Relaxed structures from a DFT study of interstitial B in a stack of orthorhombic Hf0.5Zr0.5O2 between TiN(111) electrodes with 5.6 more O per nm²

They can include metastable forms and reference structures, such as a clean host or a free molecule. Learned potentials proposed many of the starting structures, and made any amorphous part.

A periodic cell (BHf36N60O162Ti80Zr36), relaxed in r2SCAN:
375
Lattice="15.1531 0 0 0 10.5307 0 -0.4786 1.3889 25.1728" pbc="T T T"
Ti 1.691 2.542 0.018
Ti 4.625 2.61 0.017
Ti 7.652 2.573 0.017
Ti 9.132 5.141 0.04
Ti 6.114 5.242 0.006
Ti 1.655 7.815 0.035
Ti 7.695 7.843 0.012
Ti 4.607 7.888 0.008
Ti 10.664 7.866 0.02
Ti 3.129 10.414 0.044
Ti 9.147 10.39 0.042
Ti 3.163 5.172 0.071
N 13.73 0.884 1.027
N 12.198 3.502 0.975
N 1.617 0.818 1.118
N 4.642 0.835 1.119
N 7.653 0.824 1.128
N 10.676 0.829 1.082
N 0.14 3.476 1.06
N 6.148 3.477 1.12
N 1.605 6.076 1.108
N 4.646 6.121 1.141
N 7.653 6.091 1.133
N 10.701 6.073 1.067
N 13.739 6.139 1.093
N 0.092 8.746 1.069
N 6.155 8.739 1.111
N 12.219 8.766 1.069
N 3.146 3.45 1.165
N 9.146 3.427 1.157
N 3.132 8.709 1.165
N 9.172 8.692 1.165
Ti 12.229 1.746 2.227
Ti 13.738 4.362 2.219
Ti 13.726 9.644 2.247
Ti 0.069 1.718 2.253
Ti 3.117 1.71 2.291
Ti 6.149 1.724 2.309
Ti 9.186 1.709 2.29
Ti 1.613 4.343 2.281
Ti 4.655 4.341 2.327
Ti 7.653 4.329 2.323
Ti 10.685 4.33 2.262
Ti 0.075 6.989 2.279
Ti 3.153 6.991 2.324
Ti 6.147 6.987 2.319
Ti 9.177 6.984 2.313
Ti 12.224 7.004 2.281
Ti 1.612 9.608 2.279
Ti 4.641 9.607 2.318
Ti 7.668 9.598 2.324
Ti 10.69 9.605 2.28
N 1.6 2.603 3.514
N 10.703 2.597 3.516
N 13.727 2.612 3.488
N 0.078 5.232 3.501
N 3.127 5.24 3.548
N 12.217 5.236 3.494
N 1.596 7.861 3.52
N 10.701 7.859 3.539
N 13.726 7.873 3.507
N 0.084 10.505 3.503
N 3.13 10.499 3.542
N 12.216 10.511 3.49
N 4.647 2.592 3.556
N 7.669 2.581 3.568
N 6.152 5.228 3.574
N 9.174 5.222 3.555
N 7.666 7.847 3.581
N 4.647 7.861 3.573
N 6.153 10.479 3.56
N 9.177 10.478 3.553
Ti 13.727 0.844 4.739
Ti 0.085 3.492 4.739
Ti 12.22 3.496 4.737
Ti 7.653 0.822 4.803
Ti 10.7 0.841 4.765
Ti 1.596 0.861 4.75
Ti 4.653 0.857 4.791
Ti 3.127 3.492 4.781
Ti 6.171 3.468 4.827
Ti 9.189 3.486 4.797
Ti 1.576 6.106 4.755
Ti 4.637 6.111 4.821
Ti 7.659 6.085 4.829
Ti 10.715 6.091 4.767
Ti 13.728 6.106 4.77
Ti 3.101 8.741 4.771
Ti 6.16 8.705 4.835
Ti 9.183 8.735 4.814
Ti 0.079 8.753 4.75
Ti 12.227 8.756 4.75
N 0.088 1.727 5.932
N 12.232 1.742 5.921
N 3.109 1.768 5.92
N 1.594 4.382 5.911
N 10.711 4.383 5.92
N 0.094 6.987 5.946
N 12.221 7.003 5.943
N 10.709 9.649 5.929
N 13.723 9.628 5.935
N 1.591 9.651 5.909
N 6.146 1.711 6.013
N 9.207 1.706 5.976
N 4.625 4.329 5.988
N 7.682 4.312 6.043
N 13.724 4.362 5.958
N 3.109 7.02 5.961
N 6.137 6.952 6.016
N 9.164 6.987 6.027
N 4.611 9.613 5.985
N 7.685 9.584 6.016
Ti 13.741 2.61 7.038
Ti 1.617 2.656 7.007
Ti 10.751 2.663 7.012
Ti 0.109 5.241 7.043
Ti 12.171 5.242 7.035
Ti 3.075 5.264 7.033
Ti 1.616 7.919 7.014
Ti 10.734 7.923 7.032
Ti 13.74 7.879 7.041
Ti 0.089 10.503 7.021
Ti 12.193 10.515 7.009
Ti 3.059 10.584 7.014
Ti 7.686 2.506 7.1
Ti 4.587 2.571 7.089
Ti 6.124 5.169 7.091
Ti 9.239 5.235 7.075
Ti 6.165 10.423 7.075
Ti 9.226 10.5 7.093
Ti 4.638 7.905 7.164
Ti 7.567 7.869 7.237
O 1.548 0.942 8.231
O 10.768 0.917 8.227
O 2.946 8.865 8.247
O 3.078 3.543 8.259
O 12.273 3.516 8.339
O 1.582 6.188 8.305
O 10.728 6.196 8.268
O 12.287 8.817 8.294
O 7.604 0.759 8.526
O 13.931 0.817 8.479
O 4.433 0.91 8.481
O 9.373 3.318 8.498
O -0.028 3.435 8.517
O 7.551 5.86 8.545
O 13.938 6.082 8.492
O 9.38 8.601 8.521
O -0.041 8.71 8.533
O 6.382 3.28 8.554
O 4.539 5.8 8.56
B 5.988 8.746 8.657
Hf 13.483 9.69 9.732
O 5.828 9.789 9.706
Hf 0.577 1.783 9.78
Hf 13.505 4.442 9.763
Hf 6.023 6.662 9.755
Hf 0.554 7.082 9.828
Hf 7.994 9.499 9.845
Hf 5.992 1.52 9.861
Hf 8.095 4.172 9.896
Hf 3.667 9.772 9.886
Hf 10.726 1.984 9.962
Hf 3.39 4.533 10.017
Hf 10.591 7.227 10.026
O 12.122 5.819 10.599
O 12.193 11.115 10.615
O 1.924 3.089 10.663
O 9.316 5.744 10.684
O 9.509 11.07 10.687
O 4.679 3.148 10.773
O 1.948 8.348 10.77
O 12.041 8.541 10.811
O 2.11 11.003 10.762
O 12.1 3.287 10.87
O 1.963 5.8 10.867
O 7.213 2.692 10.978
O 14.575 3.193 11.126
O 6.901 5.28 11.107
O 14.632 5.831 11.124
O 6.996 7.977 11.11
O 14.538 8.469 11.133
O 14.698 11.083 11.096
O 9.551 3.272 11.223
O 4.54 5.951 11.219
O 9.385 8.59 11.18
O 4.663 0.719 11.329
O 7.215 10.793 11.291
O 4.295 8.685 11.494
Zr 10.89 10.011 12.029
Zr 13.106 1.912 12.148
Zr 3.191 2.031 12.076
Zr 10.898 4.696 12.078
Zr 13.072 7.189 12.134
Zr 0.936 9.792 12.089
Zr 0.928 4.461 12.174
Zr 3.127 7.145 12.188
O 10.671 6.8 12.269
Zr 8.492 1.651 12.358
Zr 5.591 4.3 12.435
Zr 8.396 6.971 12.392
Zr 5.874 9.684 12.354
O 12.448 5.622 13.348
O 1.706 2.973 13.431
O 11.885 3.176 13.396
O 1.784 8.362 13.395
O 11.961 8.498 13.404
O 12.358 10.945 13.382
O 2.214 10.99 13.351
O 6.897 3.091 13.513
O 2.135 5.767 13.469
O 7.128 5.755 13.551
O 6.888 8.374 13.592
O 4.348 2.569 13.733
O 9.683 10.462 13.657
O 7.176 11.028 13.659
O 9.709 5.138 13.759
O 14.286 7.675 13.839
O -0.184 10.316 13.81
O 14.262 2.401 13.884
O -0.154 5.02 13.914
O 4.196 7.72 13.962
O 4.795 10.369 14.032
O 9.255 2.528 14.075
O 4.767 5.153 14.1
O 9.209 7.807 14.098
Hf 10.944 6.838 14.53
Hf 10.937 1.559 14.574
Hf 0.794 1.479 14.666
Hf 3.082 4.156 14.658
Hf 13.299 4.154 14.656
Hf 0.764 6.806 14.706
Hf 3.14 9.425 14.731
Hf 13.298 9.458 14.657
Hf 5.85 1.561 14.799
Hf 8.152 4.192 14.763
Hf 5.852 6.84 14.822
Hf 8.177 9.489 14.822
O 12.235 5.571 15.825
O 11.896 2.914 15.887
O 11.893 8.192 15.874
O 12.242 10.823 15.895
O 1.785 2.888 15.953
O 2.146 5.529 15.977
O 1.791 8.162 15.972
O 2.119 10.795 15.959
O 6.839 2.902 16.06
O 7.159 5.525 16.062
O 6.858 8.177 16.101
O 7.152 10.803 16.107
O 9.833 0.985 16.322
O 9.857 6.283 16.299
O -0.26 0.984 16.405
O 4.17 3.633 16.407
O -0.246 6.265 16.422
O 14.299 8.907 16.402
O 4.779 1.024 16.514
O 9.203 3.654 16.485
O 14.261 3.651 16.451
O 4.157 8.923 16.488
O 9.222 8.931 16.516
O 4.823 6.31 16.573
Zr 10.882 4.551 17.126
Zr 13.244 1.89 17.184
Zr 0.77 4.52 17.248
Zr 13.241 7.173 17.155
Zr 10.882 9.816 17.196
Zr 3.145 1.913 17.288
Zr 8.251 1.88 17.283
Zr 5.781 4.517 17.335
Zr 8.285 7.118 17.296
Zr 3.154 7.16 17.29
Zr 0.758 9.793 17.283
Zr 5.803 9.782 17.352
O 11.867 3.183 18.444
O 12.234 5.818 18.392
O 11.896 8.448 18.449
O 12.229 11.091 18.501
O 1.793 3.22 18.57
O 6.867 3.244 18.639
O 2.116 5.841 18.574
O 7.166 5.874 18.596
O 1.805 8.484 18.578
O 2.104 11.122 18.578
O 7.172 11.134 18.601
O 6.847 8.504 18.677
O 9.801 5.192 18.807
O 14.294 2.498 18.913
O 14.291 7.81 18.901
O 9.822 10.434 18.916
O 9.253 2.532 18.994
O 4.199 2.56 19.01
O -0.281 5.165 18.952
O 4.196 7.814 19.035
O 9.267 7.808 18.987
O -0.278 10.418 19.005
O 4.752 5.164 19.054
O 4.754 10.444 19.051
Hf 13.198 4.235 19.67
Hf 10.945 6.869 19.703
Hf 13.202 9.492 19.745
Hf 0.732 1.639 19.816
Hf 5.847 1.648 19.817
Hf 10.893 1.622 19.755
Hf 8.276 4.296 19.811
Hf 0.723 6.894 19.762
Hf 5.851 6.909 19.834
Hf 3.149 9.506 19.849
Hf 8.247 9.519 19.841
Hf 3.11 4.256 19.854
O 12.203 5.56 20.91
O 11.877 2.946 21.024
O 11.854 8.218 21.023
O 7.139 5.533 21.125
O 7.154 10.811 21.117
O 12.223 10.889 21.111
O 1.726 2.944 21.161
O 6.789 2.941 21.246
O 2.097 5.594 21.172
O 9.718 6.166 21.206
O 1.701 8.223 21.172
O 2.147 10.845 21.177
O 14.25 3.611 21.313
O 6.828 8.174 21.287
O 9.746 11.452 21.348
O -0.327 6.315 21.395
O 14.201 8.932 21.401
O 9.272 3.563 21.451
O 4.749 6.26 21.456
O 9.277 8.813 21.495
O -0.298 11.516 21.51
O 4.787 11.527 21.464
O 4.143 3.604 21.551
O 4.146 8.845 21.561
Zr 10.849 9.793 22.229
Zr 3.173 1.889 22.293
Zr 8.239 1.88 22.256
Zr 13.299 2.049 22.327
Zr 10.867 4.658 22.272
Zr 8.291 6.999 22.331
Zr 3.136 7.084 22.337
Zr 0.628 9.77 22.262
Zr 5.708 4.643 22.392
Zr 0.486 4.666 22.357
Zr 5.728 9.862 22.378
Zr 13.291 7.217 22.495
O 11.714 6.232 23.288
O 14.063 5.454 23.581
O 11.797 3.201 23.716
O 9.488 5.408 23.712
O -0.34 3.002 23.804
O 6.965 5.816 23.796
O -0.306 8.405 23.811
O 11.781 8.729 23.765
O 7.132 11.023 23.797
O 5.661 3.204 23.933
O 1.427 5.738 23.896
O 4.168 5.74 23.882
O 1.178 10.925 23.922
O 10.162 10.924 23.923
O 4.152 11 23.878
O 13.258 11.15 23.868
O 8.6 2.899 23.993
O 2.679 3.004 23.963
O 8.648 8.228 23.989
O 2.663 8.309 23.955
O 5.662 8.491 23.958
Ti 10.107 3.969 25.141
Ti 13.332 4.041 25.054
Ti -0.404 6.632 25.088
Ti 13.259 9.274 25.104
Ti -0.343 11.9 25.135
Ti 11.717 11.911 25.131
Ti 11.774 6.695 25.155
Ti 5.662 11.886 25.16

A periodic cell (BHf36N60O162Ti80Zr36), relaxed in r2SCAN:
375
Lattice="15.1531 0 0 0 10.5307 0 -0.4786 1.3889 25.1728" pbc="T T T"
Ti 1.691 2.537 0.02
Ti 4.622 2.608 0.014
Ti 7.654 2.572 0.013
Ti 9.13 5.132 0.04
Ti 6.115 5.238 0.005
Ti 1.654 7.808 0.036
Ti 7.697 7.846 0.009
Ti 4.606 7.888 0.004
Ti 10.67 7.861 0.022
Ti 3.13 10.406 0.044
Ti 9.144 10.382 0.038
Ti 3.164 5.163 0.071
N 13.732 0.881 1.03
N 12.202 3.499 0.979
N 1.617 0.812 1.119
N 4.641 0.831 1.115
N 7.654 0.821 1.123
N 10.677 0.823 1.079
N 0.138 3.47 1.062
N 6.149 3.474 1.115
N 1.607 6.069 1.11
N 4.645 6.114 1.139
N 7.653 6.087 1.131
N 10.7 6.068 1.069
N 13.739 6.133 1.095
N 0.093 8.739 1.071
N 6.155 8.735 1.11
N 12.222 8.76 1.071
N 3.144 3.444 1.166
N 9.149 3.426 1.157
N 3.13 8.703 1.165
N 9.176 8.688 1.164
Ti 12.232 1.746 2.226
Ti 13.74 4.355 2.226
Ti 13.727 9.636 2.248
Ti 0.071 1.714 2.256
Ti 3.116 1.707 2.294
Ti 6.149 1.72 2.305
Ti 9.187 1.709 2.285
Ti 1.612 4.334 2.28
Ti 4.651 4.33 2.327
Ti 7.655 4.32 2.325
Ti 10.692 4.327 2.262
Ti 0.074 6.985 2.283
Ti 3.157 6.987 2.326
Ti 6.148 6.983 2.316
Ti 9.171 6.981 2.312
Ti 12.224 6.998 2.285
Ti 1.612 9.602 2.278
Ti 4.639 9.601 2.312
Ti 7.67 9.592 2.321
Ti 10.693 9.602 2.278
N 1.598 2.594 3.522
N 10.704 2.593 3.516
N 13.728 2.608 3.491
N 0.078 5.224 3.502
N 3.127 5.232 3.547
N 9.178 5.221 3.546
N 12.215 5.233 3.499
N 1.601 7.851 3.523
N 10.706 7.854 3.536
N 13.731 7.864 3.508
N 0.086 10.498 3.502
N 3.13 10.492 3.542
N 9.179 10.478 3.547
N 12.219 10.508 3.488
N 4.643 2.581 3.558
N 7.668 2.575 3.567
N 6.15 5.23 3.563
N 7.666 7.847 3.575
N 4.646 7.856 3.576
N 6.151 10.48 3.554
Ti 13.728 0.843 4.734
Ti 0.086 3.489 4.746
Ti 12.22 3.495 4.742
Ti 12.242 8.747 4.745
Ti 0.09 8.751 4.747
Ti 1.596 0.843 4.761
Ti 4.649 0.841 4.795
Ti 7.661 0.817 4.797
Ti 10.704 0.836 4.757
Ti 3.124 3.488 4.779
Ti 6.158 3.497 4.8
Ti 9.188 3.495 4.787
Ti 1.571 6.091 4.761
Ti 4.64 6.093 4.827
Ti 7.661 6.064 4.829
Ti 10.696 6.098 4.781
Ti 13.727 6.091 4.769
Ti 3.097 8.735 4.769
Ti 6.15 8.73 4.797
Ti 9.206 8.733 4.807
N 0.085 1.714 5.94
N 12.237 1.744 5.916
N 3.107 1.756 5.936
N 1.598 4.377 5.92
N 10.702 4.387 5.927
N 0.1 6.97 5.944
N 1.59 9.63 5.905
N 10.739 9.64 5.911
N 13.735 9.624 5.93
N 6.153 1.688 5.996
N 9.208 1.709 5.963
N 4.617 4.322 5.971
N 7.68 4.3 6.018
N 13.714 4.358 5.961
N 6.143 6.946 6.035
N 3.112 7.003 5.971
N 9.152 7 6.044
N 12.224 7.001 5.953
N 4.609 9.624 5.974
N 7.678 9.611 5.968
Ti 13.745 2.611 7.049
Ti 1.608 2.653 7.017
Ti 10.747 2.656 7.001
Ti 3.091 5.239 7.043
Ti 1.617 7.912 7.031
Ti 13.769 7.871 7.035
Ti 0.102 10.479 7.034
Ti 12.206 10.52 7.003
Ti 3.034 10.552 7.025
Ti 7.67 2.51 7.079
Ti 4.62 2.594 7.079
Ti 6.123 5.097 7.113
Ti 0.098 5.213 7.054
Ti 9.215 5.231 7.084
Ti 12.163 5.244 7.053
Ti 7.557 7.917 7.107
Ti 10.749 7.939 7.05
Ti 9.263 10.482 7.09
Ti 4.629 7.953 7.154
Ti 6.145 10.39 7.177
O 1.538 0.943 8.232
O 10.783 0.94 8.219
O 12.37 8.818 8.249
O 3.083 3.518 8.261
O 1.555 6.18 8.291
O 10.683 6.206 8.294
O 2.977 8.77 8.255
O 4.538 0.873 8.405
O 12.248 3.492 8.364
O 13.916 0.8 8.454
O 7.627 0.894 8.458
O 6.228 3.238 8.455
O 9.373 3.312 8.486
O -0.033 3.437 8.512
O 7.531 5.623 8.544
O 13.901 6.062 8.468
O -0.024 8.695 8.515
O 4.548 5.758 8.599
O 9.728 8.781 8.622
B 6.041 8.769 8.733
O 7.336 7.994 9.124
Hf 4.116 9.663 9.636
Hf 13.45 9.703 9.743
Hf 8.184 9.76 9.682
Hf 0.593 1.75 9.826
Hf 13.509 4.448 9.779
Hf 0.53 7.068 9.842
Hf 5.982 1.605 9.857
Hf 10.774 2.046 9.947
Hf 8.173 4.198 9.938
Hf 6.019 6.609 9.871
Hf 3.391 4.51 10.032
Hf 10.506 7.278 10.048
O 12.174 0.608 10.615
O 12.085 5.831 10.595
O 9.524 0.607 10.697
O 1.942 3.082 10.663
O 4.696 3.115 10.807
O 1.945 5.753 10.845
O 9.221 5.798 10.784
O 11.967 8.578 10.785
O 2.005 11.068 10.838
O 7.354 2.595 10.873
O 12.135 3.31 10.901
O 1.801 8.261 10.867
O 6.742 5.077 11.019
O 14.598 3.177 11.126
O 14.604 5.813 11.127
O 14.453 8.46 11.103
O 14.642 11.06 11.098
O 4.675 0.645 11.176
O 9.623 3.302 11.242
O 9.252 8.624 11.227
O 7.122 10.666 11.175
O 4.478 5.93 11.265
O 6.687 7.743 11.485
O 4.198 8.73 11.466
Zr 3.186 1.956 12.043
Zr 10.882 10.028 12.042
Zr 10.904 4.733 12.107
Zr 13.023 7.207 12.121
Zr 0.942 9.79 12.074
Zr 13.12 1.914 12.163
Zr 0.932 4.448 12.176
Zr 3.082 7.179 12.173
O 10.703 6.848 12.283
Zr 8.476 1.63 12.366
Zr 5.857 9.549 12.37
Zr 5.495 4.305 12.499
Zr 8.379 7.061 12.498
O 1.708 2.947 13.413
O 6.898 3.074 13.444
O 11.885 3.193 13.409
O 12.455 5.636 13.367
O 1.785 8.376 13.446
O 11.967 8.531 13.408
O 2.231 10.969 13.383
O 12.352 10.96 13.391
O 7.09 5.745 13.526
O 2.13 5.771 13.465
O 7.181 11.024 13.611
O 4.349 2.572 13.718
O 6.946 8.431 13.742
O 9.684 10.49 13.663
O 9.698 5.189 13.783
O 14.28 7.683 13.837
O -0.189 10.332 13.809
O 14.26 2.41 13.901
O -0.146 5.016 13.927
O 4.245 7.762 13.921
O 9.254 2.553 14.043
O 4.791 10.381 14.01
O 4.739 5.168 14.177
O 9.254 7.857 14.174
Hf 10.938 1.58 14.568
Hf 10.967 6.852 14.558
Hf 0.799 1.472 14.665
Hf 3.053 4.149 14.664
Hf 8.129 4.195 14.728
Hf 13.305 4.164 14.666
Hf 0.759 6.818 14.702
Hf 3.141 9.434 14.73
Hf 13.311 9.472 14.66
Hf 5.844 1.547 14.757
Hf 5.854 6.864 14.844
Hf 8.228 9.551 14.88
O 12.24 5.579 15.841
O 11.886 2.925 15.899
O 11.898 8.21 15.887
O 12.239 10.842 15.898
O 1.772 2.893 15.953
O 6.821 2.922 16.015
O 2.143 5.537 15.98
O 7.171 5.54 16.049
O 1.789 8.167 15.991
O 2.119 10.801 15.973
O 7.133 10.831 16.096
O 6.853 8.184 16.171
O 9.8 0.974 16.294
O 9.88 6.305 16.337
O -0.262 0.986 16.412
O 4.147 3.64 16.428
O -0.247 6.274 16.43
O 14.298 8.913 16.413
O 4.773 1.029 16.497
O 9.192 3.665 16.463
O 14.254 3.66 16.468
O 4.16 8.923 16.491
O 4.829 6.328 16.595
O 9.216 8.949 16.588
Zr 10.871 4.556 17.131
Zr 13.245 1.9 17.184
Zr 13.244 7.177 17.165
Zr 10.898 9.832 17.209
Zr 3.146 1.911 17.285
Zr 8.229 1.903 17.262
Zr 0.771 4.527 17.25
Zr 5.773 4.53 17.314
Zr 8.287 7.122 17.314
Zr 3.146 7.167 17.297
Zr 0.76 9.797 17.287
Zr 5.804 9.781 17.352
O 12.233 5.819 18.401
O 11.861 3.187 18.452
O 11.892 8.451 18.459
O 12.23 11.098 18.504
O 1.786 3.22 18.572
O 6.856 3.239 18.61
O 2.116 5.84 18.578
O 7.16 5.869 18.594
O 1.8 8.484 18.588
O 2.104 11.122 18.586
O 7.179 11.134 18.59
O 6.835 8.512 18.709
O 9.797 5.188 18.825
O 14.287 2.499 18.924
O 14.286 7.812 18.914
O 9.839 10.436 18.939
O 9.244 2.532 18.978
O 4.188 2.553 19.023
O -0.282 5.169 18.96
O 4.186 7.813 19.049
O 9.253 7.802 19.026
O -0.277 10.419 19.016
O 4.754 5.16 19.057
O 4.752 10.445 19.05
Hf 13.196 4.239 19.671
Hf 10.943 6.871 19.71
Hf 0.731 1.643 19.815
Hf 5.844 1.642 19.807
Hf 10.887 1.632 19.754
Hf 3.111 4.255 19.849
Hf 8.257 4.29 19.799
Hf 0.723 6.895 19.765
Hf 5.849 6.911 19.833
Hf 8.25 9.526 19.842
Hf 13.201 9.497 19.751
Hf 3.145 9.51 19.852
O 12.209 5.568 20.92
O 11.871 2.955 21.031
O 11.848 8.224 21.03
O 7.143 5.54 21.123
O 7.154 10.819 21.113
O 12.223 10.899 21.113
O 1.722 2.949 21.166
O 6.787 2.951 21.224
O 2.1 5.598 21.174
O 9.732 6.184 21.232
O 1.698 8.227 21.179
O 2.147 10.85 21.184
O 14.244 3.615 21.321
O 6.822 8.178 21.304
O 9.264 3.572 21.442
O -0.323 6.319 21.402
O 14.193 8.936 21.412
O 9.75 11.47 21.361
O 4.753 6.265 21.461
O 9.268 8.834 21.511
O -0.298 11.521 21.515
O 4.791 11.53 21.465
O 4.14 3.611 21.555
O 4.142 8.851 21.567
Zr 8.233 1.89 22.248
Zr 10.851 9.8 22.232
Zr 3.176 1.894 22.289
Zr 13.296 2.05 22.326
Zr 10.864 4.659 22.269
Zr 8.287 7.013 22.327
Zr 3.138 7.09 22.333
Zr 0.624 9.775 22.262
Zr 5.708 4.647 22.389
Zr 0.488 4.665 22.353
Zr 5.73 9.862 22.376
Zr 13.287 7.212 22.493
O 11.716 6.225 23.295
O 14.064 5.45 23.582
O 11.797 3.199 23.722
O 9.497 5.395 23.725
O -0.34 3 23.812
O 6.97 5.815 23.796
O -0.306 8.401 23.817
O 11.78 8.724 23.77
O 7.134 11.019 23.795
O 5.663 3.203 23.929
O 1.424 5.727 23.903
O 4.169 5.736 23.881
O 1.176 10.918 23.927
O 10.168 10.918 23.931
O 4.15 10.998 23.878
O 13.257 11.147 23.868
O 8.602 2.893 23.992
O 2.678 2.998 23.966
O 8.65 8.221 23.996
O 2.663 8.302 23.961
O 5.662 8.489 23.96
Ti 10.11 3.963 25.143
Ti 13.333 4.042 25.053
Ti -0.403 6.625 25.088
Ti 13.263 9.27 25.104
Ti -0.345 11.892 25.138
Ti 11.721 11.902 25.134
Ti 11.774 6.69 25.157
Ti 5.662 11.878 25.156
